Relaxed surfaces of MgZrN2 (R-3m)

Miller indices refer to the conventional cell with roughly a = 3.2 Å, c = 15.3 Å. A slab's termination, or an adsorbate's site, needn't be the most stable one. Unless it was free, the lattice is the bulk crystal's, which may come from another functional.

A (10-14) slab (7 Mg, 14 N and 7 Zr atoms), relaxed in r2SCAN+rVV10:
28
Lattice="3.2081 0 0 0 6.3156 0 0 0 28.568" pbc="T T F"
N 0 3.092 7.524
Mg 1.604 1.505 7.587
Zr 1.604 4.542 7.591
N 0 6.135 7.592
N 1.604 4.68 9.706
Zr 0 6.261 9.74
N 1.604 1.447 9.833
Mg 0 3.077 9.798
Zr 1.604 1.52 12.039
Mg 1.604 4.692 12.03
N 0 6.306 11.995
N 0 3.067 12.064
Mg 0 0 14.284
N 1.604 1.625 14.25
Zr 0 3.158 14.284
N 1.604 4.691 14.318
Mg 1.604 1.624 16.538
N 0 3.249 16.504
Zr 1.604 4.796 16.529
N 0 0.01 16.573
N 1.604 4.869 18.735
Zr 0 0.055 18.828
Mg 0 3.238 18.77
N 1.604 1.636 18.863
N 0 0.181 20.976
Zr 1.604 1.774 20.977
N 0 3.223 21.044
Mg 1.604 4.811 20.981

A (10-14) slab (10 Mg, 20 N and 10 Zr atoms), relaxed in r2SCAN+rVV10 with the first 10 atoms held:
40
Lattice="3.2081 0 0 0 6.3156 0 0 0 35.3186" pbc="T T F"
N 1.604 4.691 14.317
Mg 1.604 1.63 16.534
N 0 3.255 16.501
Zr 1.604 4.787 16.534
N 0 0.005 16.568
Zr 0 0.101 18.784
N 1.604 1.634 18.818
Mg 0 3.259 18.784
N 1.604 4.884 18.751
N 0 0.198 21.001
N 0 3.092 7.525
Mg 1.604 1.504 7.588
Zr 1.604 4.541 7.591
N 0 6.135 7.592
N 1.604 4.679 9.706
Zr 0 6.261 9.74
N 1.604 1.446 9.833
Mg 0 3.077 9.799
Zr 1.604 1.518 12.04
Mg 1.604 4.691 12.03
N 0 6.305 11.995
N 0 3.066 12.064
N 1.604 1.625 14.251
Zr 0 3.161 14.282
Mg 0 6.313 14.286
Zr 1.604 1.728 21.037
Mg 1.604 4.891 21.033
N 0 3.264 21.067
Mg 0 0.197 23.289
N 1.604 1.823 23.255
Zr 0 3.371 23.279
N 1.604 4.899 23.323
Mg 1.604 1.812 25.52
N 0 3.443 25.486
N 0 0.209 25.613
Zr 1.604 4.944 25.578
Zr 0 0.348 27.728
Mg 0 3.385 27.731
N 1.604 5.07 27.726
N 1.604 1.797 27.794
